Relaxed point defects in Na8Bi7SbO24 (R3)

Each is one defect in a periodic cell, named by the atoms that it adds and removes. Nearby atoms may have rearranged, and its site needn't be the most stable one. Unless it was free, the lattice is the bulk crystal's, which may come from another functional.

O in place of one Na atom (Bi21Na23O73Sb3, charge +2, atomic moments summing to 0.9 μB), loosely relaxed in r2SCAN:
120
Lattice="8.3273 4.8078 0 8.3273 -4.8078 0 0 3.2052 -21.2084" pbc="T T T"
Na 2.789 1.591 -20.743
Na 8.339 1.59 -20.744
Na 13.895 1.589 -20.743
O 9.523 -0.144 -19.676
O 6.255 1.445 -19.668
O 11.808 1.441 -19.686
O 3.717 3.479 -19.675
O 9.267 3.482 -19.686
O 14.823 3.489 -19.678
O 6.746 4.659 -19.674
O 12.302 4.669 -19.676
O 9.031 6.251 -19.681
Bi 8.352 -1.615 -18.691
Bi 5.574 3.195 -18.683
Bi 11.129 3.196 -18.705
Sb 5.577 -0.011 -18.418
Sb 11.13 -0.009 -18.426
Sb 8.353 4.798 -18.426
O 7.26 -0.279 -17.371
O 4.989 1.577 -17.353
O 10.531 1.584 -17.381
O 1.722 3.489 -17.372
O 7.282 3.475 -17.375
O 12.831 3.472 -17.378
O 4.483 4.527 -17.373
O 10.04 4.528 -17.389
O 7.745 6.389 -17.379
Na 8.385 1.593 -16.558
Na 2.8 1.603 -16.49
Na 13.915 1.58 -16.485
Na 8.375 -1.564 -15.57
Na 5.654 3.18 -15.551
Na 11.131 3.192 -15.614
O 9.068 3.18 -14.567
O 3.697 0.256 -14.533
O 1.161 1.53 -14.5
O 3.584 3.1 -14.488
O 6.553 5.074 -14.506
O 9.362 0.254 -14.449
O 12.293 1.512 -14.44
O 14.672 3.135 -14.441
O 6.763 1.362 -14.235
Bi 5.44 -0.065 -13.53
Bi 11.229 -0.01 -13.476
Bi 8.38 4.88 -13.509
Bi 8.549 1.719 -13.177
Bi 2.786 1.647 -13.127
Bi 13.97 1.595 -13.09
O 10.535 -1.465 -12.084
O 12.853 0.152 -12.075
O 4.654 1.292 -12.11
O 15.754 1.328 -12.08
O 10.28 1.388 -12.092
O 7.726 3.297 -12.125
O 10.051 4.947 -12.149
O 13.288 3.314 -12.046
O 7.524 0.335 -11.439
Na 5.621 3.171 -11.064
Na 11.133 3.24 -11.024
O 8.276 -0.566 -10.794
Na 11.205 -0.04 -10.292
Na 8.254 4.918 -10.255
Na 5.427 -0.04 -10.128
O 8.855 -0.061 -9.628
O 3.372 -0.101 -9.171
O 0.905 1.84 -9.172
O 11.969 1.849 -9.166
O 3.82 3.004 -9.172
O 9.346 3.073 -9.19
O 6.546 -1.787 -9.094
O 6.409 1.859 -9.15
O 6.15 4.704 -9.117
Bi 2.699 1.581 -8.117
Bi 13.745 1.568 -8.077
Bi 8.187 1.744 -8.105
Bi 8.201 -1.768 -7.796
Bi 5.41 3.213 -7.759
Bi 11.022 3.213 -7.801
O 7.624 0.059 -6.986
O 9.89 1.702 -6.851
O 10.043 -1.797 -6.826
O 1.962 0.079 -6.777
O 13.029 0.077 -6.737
O 4.334 1.731 -6.748
O 15.419 1.688 -6.711
O 12.806 2.949 -6.743
O 7.228 2.963 -6.71
Na 5.509 -0.018 -5.665
Na 10.995 -0.01 -5.64
Na 8.252 4.79 -5.613
Na 2.739 1.584 -4.777
Na 8.293 1.608 -4.756
Na 13.816 1.587 -4.771
O 6.507 -1.341 -3.86
O 8.972 -3.304 -3.837
O 12.044 -1.349 -3.842
O 3.866 -0.192 -3.843
O 9.409 -0.184 -3.837
O 14.966 -0.18 -3.825
O 6.19 1.508 -3.847
O 11.723 1.506 -3.847
O 9.275 3.462 -3.838
Bi 8.297 -1.619 -2.782
Bi 5.516 3.194 -2.781
Bi 11.073 3.193 -2.777
Bi 5.521 -0.014 -2.472
Bi 11.073 -0.011 -2.462
Bi 8.3 4.797 -2.453
O 7.61 -3.129 -1.419
O 4.415 -1.461 -1.432
O 9.959 -1.455 -1.427
O 1.782 -0.262 -1.417
O 7.328 -0.265 -1.429
O 12.881 -0.261 -1.421
O 4.837 1.674 -1.429
O 10.39 1.676 -1.42
O 7.186 3.346 -1.427
Na 2.766 1.596 -0.4
Na 8.318 1.587 -0.401
Na 13.868 1.595 -0.396

O in place of one Bi atom (Bi20Na24O73Sb3, charge +1, atomic moments summing to 1.7 μB), loosely relaxed in r2SCAN:
120
Lattice="8.3273 4.8078 0 8.3273 -4.8078 0 0 3.2052 -21.2084" pbc="T T T"
Na 2.781 1.582 -20.763
Na 8.324 1.573 -20.773
Na 13.886 1.584 -20.765
O 6.257 1.423 -19.67
O 11.808 1.411 -19.666
O 9.241 3.445 -19.686
O 3.7 3.46 -19.667
O 14.817 3.461 -19.686
O 6.727 4.645 -19.677
O 12.289 4.638 -19.69
O 9.019 6.229 -19.677
O 9.506 -0.152 -19.647
Bi 8.339 -1.642 -18.685
Bi 5.561 3.173 -18.695
Bi 11.111 3.17 -18.711
Sb 5.563 -0.039 -18.438
Sb 11.117 -0.038 -18.406
Sb 8.335 4.773 -18.436
O 7.239 -0.319 -17.377
O 4.948 1.549 -17.392
O 10.539 1.566 -17.363
O 1.712 3.439 -17.365
O 7.252 3.469 -17.367
O 12.816 3.453 -17.393
O 4.474 4.491 -17.359
O 10.029 4.505 -17.413
O 7.723 6.356 -17.374
Na 8.341 1.563 -16.593
Na 2.811 1.51 -16.481
Na 13.893 1.614 -16.5
Na 8.351 -1.563 -15.493
Na 5.417 3.013 -15.548
Na 11.357 3.103 -15.517
O 9.408 5.696 -14.82
O 9.144 3.42 -14.7
O 9.476 0.397 -14.601
O 6.797 1.366 -14.649
O 8.576 4.702 -14.559
O 3.796 0.229 -14.465
O 12.59 1.149 -14.452
O 3.26 2.945 -14.477
O 14.596 3.044 -14.414
Bi 5.615 0.005 -13.464
Bi 11.177 -0.065 -13.41
O 6.416 3.864 -13.44
Bi 8.403 1.641 -13.264
Bi 2.777 1.471 -12.969
Bi 13.945 1.653 -12.842
O 7.17 3.469 -12.487
O 7.308 0.224 -12.171
O 10.194 1.499 -12.201
O 10.377 -1.508 -12.085
O 15.733 1.4 -12.062
O 4.707 1.454 -12.148
O 13.176 3.402 -12.033
O 10.059 4.944 -11.965
O 12.656 0.233 -11.898
Na 8.309 -1.561 -11.002
Na 11.138 3.246 -10.947
Na 5.376 3.254 -10.856
Na 8.347 4.975 -10.3
Na 5.545 0.075 -10.146
Na 11.042 0.068 -10.098
O 9.287 -2.861 -9.155
O 8.965 -0.01 -9.165
O 12.055 1.926 -9.152
O 6.497 1.95 -9.163
O 9.417 3.114 -9.175
O 6.642 -1.698 -9.149
O 3.462 -0.009 -9.125
O 3.859 3.116 -9.113
O 6.222 4.783 -9.14
Bi 2.745 1.667 -8.081
Bi 8.304 1.682 -8.11
Bi 13.861 1.668 -8.097
Bi 8.301 -1.532 -7.784
Bi 5.531 3.277 -7.752
Bi 11.079 3.275 -7.784
O 7.611 0.163 -6.757
O 9.968 1.822 -6.764
O 7.191 -2.977 -6.744
O 10.104 -1.786 -6.733
O 2.051 0.147 -6.739
O 13.165 0.159 -6.731
O 4.416 1.824 -6.732
O 7.343 3.015 -6.732
O 12.882 3.012 -6.739
Na 5.534 0.043 -5.697
Na 11.082 0.056 -5.696
Na 8.306 4.868 -5.698
Na 8.307 1.638 -4.86
Na 2.759 1.629 -4.837
Na 13.856 1.63 -4.845
O 9.007 -3.275 -3.815
O 6.507 -1.331 -3.824
O 12.06 -1.328 -3.825
O 3.876 -0.142 -3.813
O 9.425 -0.136 -3.814
O 14.978 -0.142 -3.815
O 6.231 1.533 -3.816
O 11.781 1.535 -3.812
O 9.285 3.476 -3.822
Bi 8.314 -1.587 -2.781
Bi 5.536 3.219 -2.779
Bi 11.088 3.222 -2.774
Bi 5.538 0.016 -2.46
Bi 11.089 0.014 -2.46
Bi 8.314 4.822 -2.461
O 7.63 -3.106 -1.413
O 4.419 -1.421 -1.408
O 9.971 -1.425 -1.413
O 7.337 -0.252 -1.404
O 12.888 -0.253 -1.403
O 1.784 -0.248 -1.4
O 4.854 1.701 -1.41
O 10.409 1.701 -1.407
O 7.195 3.384 -1.413
Na 2.767 1.606 -0.414
Na 8.317 1.605 -0.425
Na 13.867 1.604 -0.426

O in place of one Bi atom (Bi20Na24O73Sb3, charge +3), loosely relaxed in r2SCAN:
120
Lattice="8.3273 4.8078 0 8.3273 -4.8078 0 0 3.2052 -21.2084" pbc="T T T"
Na 2.878 1.627 -20.889
Na 8.178 1.689 -20.919
Na 13.975 1.607 -20.76
O 6.046 1.497 -19.825
O 12.12 4.569 -19.798
O 11.557 1.271 -19.66
O 9.253 3.493 -19.749
O 14.766 3.658 -19.711
O 3.568 3.482 -19.59
O 6.755 4.632 -19.606
O 8.798 0.138 -19.269
O 7.986 -0.652 -18.68
Bi 11.072 3.088 -18.697
Bi 5.478 3.171 -18.71
Sb 5.352 0.036 -18.588
O 8.582 6.496 -18.643
Sb 8.29 4.486 -18.337
Sb 11.18 -0.059 -18.171
O 7.257 0.019 -17.653
O 4.802 1.548 -17.469
O 12.819 3.441 -17.49
O 7.193 3.22 -17.37
O 9.979 4.388 -17.358
O 4.639 4.61 -17.381
O 7.838 6.3 -17.435
O 10.517 1.585 -17.28
O 1.802 3.505 -17.241
Na 2.714 1.558 -16.358
Na 13.873 1.685 -16.314
Na 8.416 1.595 -16.231
Na 8.436 -1.584 -15.542
Na 5.581 3.192 -15.397
Na 11.11 3.203 -15.383
O 3.778 0.269 -14.525
O 9.325 0.257 -14.479
O 6.725 1.414 -14.508
O 12.258 1.425 -14.516
O 3.484 3.115 -14.502
O 9.028 3.099 -14.479
O 14.618 3.116 -14.534
O 6.576 5.087 -14.545
O 9.478 6.223 -14.511
Bi 5.584 -0.01 -13.478
Bi 8.351 4.799 -13.453
Bi 11.134 -0.001 -13.444
Bi 13.918 1.599 -13.151
Bi 2.805 1.595 -13.134
Bi 8.352 1.591 -13.092
O 10.439 -1.524 -12.101
O 7.224 0.142 -12.09
O 12.81 0.148 -12.117
O 4.623 1.35 -12.117
O 10.173 1.35 -12.077
O 15.716 1.347 -12.103
O 7.641 3.294 -12.097
O 13.203 3.287 -12.133
O 10.016 4.956 -12.111
Na 8.358 -1.616 -11.055
Na 11.139 3.2 -11.052
Na 5.57 3.198 -11.045
Na 5.578 -0.007 -10.212
Na 11.126 -0.006 -10.206
Na 8.348 4.803 -10.205
O 6.694 -1.769 -9.168
O 3.498 -0.099 -9.166
O 9.047 -0.103 -9.165
O 6.54 1.848 -9.172
O 0.987 1.85 -9.176
O 12.092 1.85 -9.178
O 3.924 3.039 -9.171
O 9.472 3.038 -9.173
O 6.272 4.705 -9.162
Bi 2.795 1.598 -8.141
Bi 8.35 1.596 -8.137
Bi 13.897 1.596 -8.135
Bi 8.346 -1.616 -7.8
Bi 5.572 3.192 -7.797
Bi 11.123 3.194 -7.804
O 7.222 -3.06 -6.765
O 10.156 -1.865 -6.765
O 2.09 0.084 -6.78
O 7.644 0.083 -6.776
O 13.197 0.082 -6.772
O 4.444 1.75 -6.767
O 10.001 1.752 -6.768
O 7.383 2.944 -6.761
O 12.929 2.942 -6.765
Na 5.567 -0.014 -5.747
Na 11.121 -0.014 -5.71
Na 8.345 4.795 -5.711
Na 2.799 1.605 -4.896
Na 8.339 1.598 -4.895
Na 13.884 1.578 -4.895
O 6.528 -1.373 -3.872
O 3.887 -0.158 -3.852
O 9.055 -3.319 -3.833
O 12.084 -1.372 -3.805
O 9.466 -0.154 -3.84
O 15 -0.15 -3.797
O 6.263 1.522 -3.842
O 11.826 1.497 -3.812
O 9.292 3.438 -3.823
Bi 8.345 -1.614 -2.846
Bi 5.573 3.195 -2.775
Bi 11.109 3.196 -2.814
Bi 5.563 -0.01 -2.524
Bi 11.114 -0.01 -2.464
Bi 8.348 4.8 -2.463
O 4.443 -1.428 -1.454
O 7.35 -0.29 -1.471
O 7.681 -3.111 -1.436
O 9.967 -1.426 -1.419
O 1.82 -0.272 -1.399
O 12.898 -0.314 -1.375
O 4.944 1.661 -1.402
O 10.439 1.695 -1.417
O 7.231 3.377 -1.391
Na 8.322 1.523 -0.608
Na 13.896 1.582 -0.616
Na 2.851 1.625 -0.529

O in place of one Bi atom (Bi20Na24O73Sb3, charge -1), loosely relaxed in r2SCAN:
120
Lattice="8.3273 4.8078 0 8.3273 -4.8078 0 0 3.2052 -21.2084" pbc="T T T"
Na 13.879 1.601 -20.762
Na 2.78 1.599 -20.737
Na 8.333 1.6 -20.744
O 9.505 -0.152 -19.709
O 6.233 1.449 -19.708
O 11.784 1.45 -19.706
O 3.707 3.497 -19.717
O 9.259 3.496 -19.713
O 14.81 3.494 -19.713
O 6.729 4.658 -19.712
O 12.281 4.654 -19.708
O 9.007 6.259 -19.708
Bi 8.331 -1.609 -18.695
Bi 5.556 3.199 -18.701
Bi 11.106 3.197 -18.693
Sb 5.556 -0.007 -18.45
Sb 11.107 -0.008 -18.45
Sb 8.33 4.801 -18.451
O 7.247 -0.256 -17.416
O 4.918 1.582 -17.425
O 10.471 1.579 -17.42
O 1.722 3.457 -17.418
O 7.272 3.459 -17.421
O 12.824 3.461 -17.416
O 4.472 4.549 -17.419
O 10.022 4.552 -17.417
O 7.695 6.389 -17.421
Na 2.782 1.596 -16.369
Na 8.332 1.598 -16.37
Na 13.884 1.598 -16.37
Na 8.335 -1.599 -15.453
Na 5.558 3.21 -15.472
Na 11.11 3.209 -15.444
O 3.75 0.286 -14.519
O 9.307 0.267 -14.513
O 6.679 1.444 -14.509
O 12.247 1.431 -14.513
O 3.47 3.116 -14.504
O 9 3.107 -14.513
O 14.567 3.122 -14.509
O 6.521 5.071 -14.511
O 9.453 6.241 -14.512
Bi 5.55 0.012 -13.468
Bi 11.118 0.003 -13.465
Bi 8.326 4.8 -13.468
Bi 2.767 1.613 -13.124
Bi 8.33 1.593 -13.124
Bi 13.896 1.614 -13.122
O 13.127 3.306 -12.152
O 10.391 -1.496 -12.117
O 7.208 0.141 -12.111
O 12.78 0.159 -12.102
O 4.585 1.368 -12.102
O 10.17 1.393 -12.135
O 15.715 1.36 -12.11
O 7.625 3.286 -12.107
O 10.011 4.914 -12.146
Na 5.556 3.208 -11.029
Na 11.107 3.204 -10.947
Na 8.317 -1.59 -10.733
Na 5.493 0.024 -10.224
Na 11.132 0.031 -10.216
Na 8.343 4.775 -10.218
O 6.488 -1.77 -9.41
O 1.045 1.74 -9.38
O 9.107 0.012 -9.328
O 6.479 1.809 -9.154
O 3.878 3.103 -9.153
O 9.408 3.101 -9.054
O 6.312 4.712 -9.136
O 3.527 -0.082 -9.044
O 12.03 1.79 -9.04
Bi 8.377 1.45 -8.209
Bi 2.617 1.641 -8.21
Bi 13.984 1.729 -8.21
Bi 5.55 3.208 -7.836
Bi 11.096 3.208 -7.741
O 8.318 -1.594 -7.155
O 2.054 0.123 -6.72
O 13.538 0.194 -6.701
O 9.965 1.74 -6.707
O 4.157 2.027 -6.7
O 7.266 2.587 -6.7
O 12.941 2.964 -6.713
O 7.436 -2.685 -6.647
O 9.667 -1.809 -6.632
O 7.811 -0.316 -6.639
Na 11.198 -0.009 -5.837
Na 5.532 0.079 -5.832
Na 8.257 4.758 -5.848
Na 2.736 1.529 -4.883
Na 8.405 1.592 -4.887
Na 13.851 1.68 -4.889
O 9.037 -3.292 -3.797
O 6.52 -1.356 -3.8
O 12.061 -1.36 -3.842
O 3.891 -0.159 -3.813
O 9.443 -0.15 -3.794
O 14.998 -0.143 -3.842
O 6.261 1.508 -3.836
O 11.81 1.517 -3.809
O 9.301 3.448 -3.816
Bi 8.333 -1.605 -2.773
Bi 5.554 3.207 -2.82
Bi 11.108 3.203 -2.771
Bi 5.557 0.004 -2.469
Bi 11.109 -0.006 -2.47
Bi 8.327 4.809 -2.474
O 7.637 -3.124 -1.412
O 4.436 -1.426 -1.407
O 9.995 -1.442 -1.408
O 1.795 -0.267 -1.404
O 7.358 -0.254 -1.404
O 12.92 -0.262 -1.432
O 4.865 1.699 -1.441
O 10.432 1.681 -1.408
O 7.204 3.364 -1.441
Na 2.778 1.59 -0.412
Na 8.332 1.607 -0.414
Na 13.872 1.602 -0.411

O in place of one Bi atom (Bi20Na24O73Sb3, charge -3), loosely relaxed in r2SCAN:
120
Lattice="8.3273 4.8078 0 8.3273 -4.8078 0 0 3.2052 -21.2084" pbc="T T T"
Na 13.864 1.602 -20.759
Na 2.765 1.6 -20.748
Na 8.317 1.602 -20.747
O 9.499 -0.132 -19.702
O 6.233 1.431 -19.7
O 11.785 1.434 -19.697
O 3.671 3.491 -19.709
O 9.224 3.49 -19.706
O 14.772 3.488 -19.705
O 6.723 4.676 -19.705
O 12.274 4.673 -19.701
O 9.009 6.24 -19.7
Bi 8.315 -1.61 -18.705
Bi 5.541 3.197 -18.709
Bi 11.092 3.197 -18.701
Sb 5.54 -0.009 -18.438
Sb 11.093 -0.009 -18.438
Sb 8.316 4.799 -18.44
O 7.225 -0.26 -17.4
O 4.908 1.576 -17.407
O 10.46 1.574 -17.402
O 1.709 3.461 -17.404
O 7.258 3.463 -17.405
O 12.81 3.464 -17.399
O 4.45 4.545 -17.4
O 10 4.548 -17.398
O 7.683 6.382 -17.406
Na 2.771 1.594 -16.381
Na 8.318 1.596 -16.384
Na 13.871 1.594 -16.383
Na 8.328 -1.61 -15.494
Na 5.551 3.2 -15.501
Na 11.104 3.198 -15.478
O 9.295 0.247 -14.51
O 3.74 0.272 -14.509
O 6.671 1.438 -14.502
O 12.24 1.422 -14.508
O 3.469 3.102 -14.495
O 8.998 3.093 -14.511
O 14.568 3.11 -14.503
O 6.512 5.059 -14.507
O 9.445 6.241 -14.505
Bi 5.544 -0.002 -13.459
Bi 11.108 -0.007 -13.459
Bi 8.324 4.788 -13.466
Bi 2.757 1.599 -13.109
Bi 8.329 1.577 -13.116
Bi 13.888 1.607 -13.113
O 13.108 3.296 -12.152
O 10.382 -1.505 -12.112
O 7.203 0.123 -12.111
O 12.776 0.139 -12.103
O 15.71 1.346 -12.111
O 4.585 1.363 -12.1
O 10.175 1.394 -12.141
O 7.613 3.276 -12.114
O 10.005 4.894 -12.145
Na 5.559 3.201 -10.981
Na 11.097 3.195 -10.911
Na 8.306 -1.642 -10.671
Na 5.476 0.042 -10.159
Na 11.145 -0.025 -10.168
Na 8.348 4.782 -10.18
O 6.437 -1.802 -9.434
O 9.085 0.016 -9.397
O 1.08 1.718 -9.365
O 6.531 1.827 -9.197
O 12.003 1.797 -9.074
O 3.926 3.079 -9.132
O 9.418 3.075 -9.105
O 6.3 4.705 -9.147
O 3.494 -0.057 -9.024
Bi 8.39 1.436 -8.234
Bi 13.93 1.7 -8.216
Bi 2.613 1.704 -8.102
Bi 5.589 3.172 -7.82
Bi 11.064 3.229 -7.751
O 8.055 -1.52 -7.124
O 7.381 2.703 -6.76
O 7.568 -0.236 -6.712
O 2.042 0.074 -6.676
O 13.527 0.161 -6.7
O 9.967 1.695 -6.747
O 4.441 1.794 -6.747
O 12.869 2.906 -6.704
O 7.251 -2.551 -6.616
O 10.3 -1.848 -6.596
Na 5.447 -0.012 -5.755
Na 11.25 0.024 -5.845
Na 8.265 4.79 -5.825
Na 2.764 1.6 -4.935
Na 8.375 1.593 -4.943
Na 13.848 1.662 -4.901
O 9.03 -3.29 -3.804
O 6.492 -1.362 -3.784
O 12.064 -1.35 -3.828
O 3.883 -0.134 -3.797
O 9.416 -0.125 -3.787
O 14.99 -0.132 -3.829
O 6.275 1.509 -3.802
O 11.806 1.522 -3.811
O 9.275 3.444 -3.814
Bi 8.322 -1.599 -2.781
Bi 5.551 3.21 -2.805
Bi 11.094 3.211 -2.784
Bi 11.097 0.003 -2.471
Bi 8.321 4.816 -2.469
Bi 5.548 0.01 -2.444
O 7.633 -3.116 -1.404
O 4.418 -1.428 -1.397
O 9.984 -1.439 -1.409
O 1.793 -0.257 -1.402
O 7.351 -0.26 -1.385
O 12.907 -0.252 -1.418
O 4.855 1.706 -1.411
O 10.415 1.692 -1.409
O 7.197 3.379 -1.416
Na 2.765 1.601 -0.4
Na 8.32 1.608 -0.404
Na 13.867 1.603 -0.401

O in place of one Bi atom (Bi20Na24O73Sb3, charge +2, atomic moments summing to 2.5 μB), loosely relaxed in r2SCAN:
120
Lattice="8.3273 4.8078 0 8.3273 -4.8078 0 0 3.2052 -21.2084" pbc="T T T"
Na 2.773 1.583 -20.781
Na 8.322 1.573 -20.794
Na 13.876 1.583 -20.786
O 6.266 1.418 -19.666
O 11.809 1.408 -19.666
O 9.233 3.441 -19.676
O 3.696 3.455 -19.672
O 14.809 3.457 -19.685
O 12.285 4.647 -19.681
O 6.725 4.652 -19.667
O 9.025 6.221 -19.67
O 9.5 -0.147 -19.65
Bi 8.337 -1.644 -18.701
Bi 5.561 3.17 -18.708
Bi 11.109 3.169 -18.72
Sb 5.563 -0.04 -18.438
Sb 11.113 -0.04 -18.415
Sb 8.334 4.77 -18.428
O 7.232 -0.334 -17.368
O 4.96 1.549 -17.387
O 10.546 1.563 -17.362
O 1.704 3.446 -17.369
O 7.244 3.473 -17.355
O 12.817 3.452 -17.392
O 4.464 4.475 -17.361
O 10.029 4.495 -17.4
O 7.732 6.359 -17.37
Na 8.345 1.551 -16.665
Na 2.808 1.531 -16.557
Na 13.877 1.574 -16.61
Na 8.344 -1.587 -15.564
Na 5.413 3.041 -15.596
Na 11.364 3.101 -15.578
O 9.405 5.772 -14.761
O 8.593 4.709 -14.736
O 9.419 0.397 -14.614
O 6.765 1.42 -14.606
O 9.24 3.508 -14.638
O 12.56 1.145 -14.489
O 3.277 2.925 -14.493
O 3.812 0.18 -14.439
O 14.673 3.001 -14.295
Bi 11.135 -0.085 -13.471
Bi 5.619 0.025 -13.423
O 6.487 4.044 -13.402
Bi 8.397 1.678 -13.27
Bi 2.761 1.452 -12.996
Bi 13.84 1.652 -12.848
O 7.275 3.599 -12.478
O 10.2 1.514 -12.247
O 10.343 -1.517 -12.143
O 7.307 0.279 -12.142
O 4.669 1.436 -12.117
O 13.146 3.399 -12.014
O 9.936 4.997 -11.989
O 12.627 0.209 -11.929
O 15.562 1.498 -11.72
Na 8.372 -1.469 -10.946
Na 5.389 3.239 -10.85
Na 11.077 3.28 -10.945
Na 8.348 4.951 -10.156
Na 5.528 0.065 -10.085
Na 11.071 0.073 -10.059
O 9.31 -2.848 -9.154
O 6.668 -1.737 -9.19
O 8.979 -0.019 -9.165
O 6.51 1.945 -9.175
O 12.075 1.94 -9.179
O 9.426 3.088 -9.183
O 6.214 4.772 -9.152
O 3.44 -0.018 -9.15
O 3.869 3.102 -9.12
Bi 2.763 1.655 -8.074
Bi 8.306 1.668 -8.11
Bi 13.862 1.653 -8.1
Bi 8.322 -1.539 -7.771
Bi 11.087 3.266 -7.787
Bi 5.537 3.259 -7.75
O 7.201 -2.993 -6.765
O 7.595 0.146 -6.77
O 9.978 1.801 -6.777
O 12.902 3.013 -6.76
O 10.123 -1.794 -6.728
O 2.051 0.134 -6.748
O 13.166 0.147 -6.743
O 4.433 1.798 -6.739
O 7.353 3.008 -6.739
Na 5.534 0.031 -5.669
Na 11.089 0.047 -5.666
Na 8.31 4.852 -5.667
Na 2.764 1.625 -4.826
Na 8.311 1.624 -4.837
Na 13.864 1.625 -4.83
O 9.008 -3.285 -3.82
O 6.517 -1.336 -3.831
O 12.068 -1.333 -3.832
O 3.882 -0.155 -3.82
O 9.433 -0.152 -3.821
O 14.985 -0.154 -3.821
O 6.233 1.523 -3.821
O 11.785 1.525 -3.818
O 9.292 3.47 -3.829
Bi 8.318 -1.597 -2.781
Bi 5.542 3.21 -2.78
Bi 11.093 3.211 -2.777
Bi 5.542 0.004 -2.46
Bi 11.094 0.005 -2.459
Bi 8.318 4.811 -2.459
O 7.633 -3.116 -1.415
O 4.423 -1.431 -1.41
O 9.975 -1.433 -1.412
O 1.788 -0.26 -1.402
O 7.339 -0.264 -1.403
O 12.891 -0.263 -1.403
O 4.858 1.691 -1.413
O 10.41 1.691 -1.41
O 7.198 3.374 -1.412
Na 2.767 1.598 -0.421
Na 8.316 1.592 -0.426
Na 13.869 1.594 -0.431

O in place of one Bi atom (Bi20Na24O73Sb3, charge -2, atomic moments summing to 0.9 μB), loosely relaxed in r2SCAN:
120
Lattice="8.3273 4.8078 0 8.3273 -4.8078 0 0 3.2052 -21.2084" pbc="T T T"
Na 2.765 1.602 -20.75
Na 8.318 1.604 -20.751
Na 13.864 1.603 -20.761
O 9.493 -0.145 -19.699
O 6.225 1.449 -19.698
O 11.776 1.451 -19.695
O 3.692 3.497 -19.707
O 9.245 3.495 -19.704
O 14.794 3.493 -19.704
O 6.718 4.663 -19.702
O 12.269 4.661 -19.699
O 9 6.258 -19.698
Bi 8.319 -1.608 -18.695
Bi 5.543 3.2 -18.697
Bi 11.095 3.199 -18.69
Sb 5.544 -0.006 -18.445
Sb 11.095 -0.006 -18.444
Sb 8.319 4.802 -18.446
O 7.236 -0.255 -17.412
O 4.907 1.584 -17.417
O 10.458 1.582 -17.413
O 1.709 3.46 -17.413
O 7.259 3.462 -17.414
O 12.813 3.462 -17.41
O 4.46 4.551 -17.412
O 10.01 4.555 -17.411
O 7.682 6.39 -17.416
Na 2.771 1.599 -16.362
Na 8.319 1.599 -16.366
Na 13.874 1.596 -16.364
Na 5.545 3.202 -15.454
Na 8.327 -1.604 -15.448
Na 11.107 3.204 -15.434
O 3.746 0.282 -14.515
O 9.299 0.258 -14.515
O 6.673 1.431 -14.509
O 12.242 1.415 -14.515
O 3.455 3.106 -14.502
O 8.988 3.096 -14.521
O 14.557 3.111 -14.508
O 6.516 5.066 -14.514
O 9.448 6.236 -14.512
Bi 5.543 -0.001 -13.459
Bi 11.107 -0.004 -13.458
Bi 8.324 4.79 -13.469
Bi 2.758 1.599 -13.108
Bi 8.327 1.582 -13.117
Bi 13.886 1.605 -13.112
O 13.105 3.296 -12.158
O 10.008 4.888 -12.156
O 10.376 -1.505 -12.118
O 7.206 0.121 -12.119
O 12.775 0.137 -12.105
O 4.587 1.369 -12.102
O 10.173 1.4 -12.146
O 15.713 1.352 -12.119
O 7.608 3.279 -12.119
Na 5.56 3.204 -10.974
Na 11.096 3.192 -10.902
Na 8.299 -1.639 -10.675
Na 5.484 0.034 -10.155
Na 11.128 -0.035 -10.164
Na 8.344 4.779 -10.175
O 6.429 -1.826 -9.447
O 9.076 0.008 -9.379
O 1.101 1.709 -9.389
O 6.522 1.822 -9.191
O 11.994 1.775 -9.066
O 3.924 3.078 -9.134
O 9.415 3.075 -9.098
O 6.298 4.701 -9.145
O 3.516 -0.096 -9.029
Bi 8.384 1.436 -8.225
Bi 2.631 1.663 -8.15
Bi 13.923 1.696 -8.212
Bi 5.588 3.17 -7.823
Bi 11.064 3.213 -7.748
O 8.049 -1.519 -7.113
O 7.577 -0.252 -6.677
O 2.047 0.077 -6.684
O 13.534 0.16 -6.694
O 9.958 1.703 -6.731
O 4.405 1.815 -6.742
O 7.363 2.69 -6.748
O 12.862 2.898 -6.695
O 7.259 -2.551 -6.602
O 10.308 -1.845 -6.601
Na 11.273 0.043 -5.879
Na 8.237 4.808 -5.888
Na 5.439 -0.008 -5.792
Na 2.757 1.585 -4.935
Na 8.38 1.581 -4.946
Na 13.855 1.672 -4.899
O 9.026 -3.287 -3.804
O 6.495 -1.359 -3.776
O 12.062 -1.355 -3.827
O 3.88 -0.136 -3.791
O 9.422 -0.132 -3.784
O 14.989 -0.133 -3.825
O 6.271 1.514 -3.798
O 11.813 1.526 -3.795
O 9.281 3.44 -3.806
Bi 8.322 -1.601 -2.775
Bi 5.548 3.213 -2.802
Bi 11.097 3.212 -2.774
Bi 11.099 0 -2.471
Bi 8.322 4.815 -2.475
Bi 5.547 0.01 -2.447
O 7.64 -3.12 -1.401
O 4.417 -1.42 -1.389
O 9.983 -1.434 -1.403
O 1.788 -0.259 -1.398
O 7.348 -0.26 -1.383
O 12.903 -0.255 -1.413
O 4.86 1.705 -1.409
O 10.423 1.689 -1.402
O 7.196 3.385 -1.415
Na 2.765 1.603 -0.414
Na 8.321 1.611 -0.42
Na 13.867 1.607 -0.416
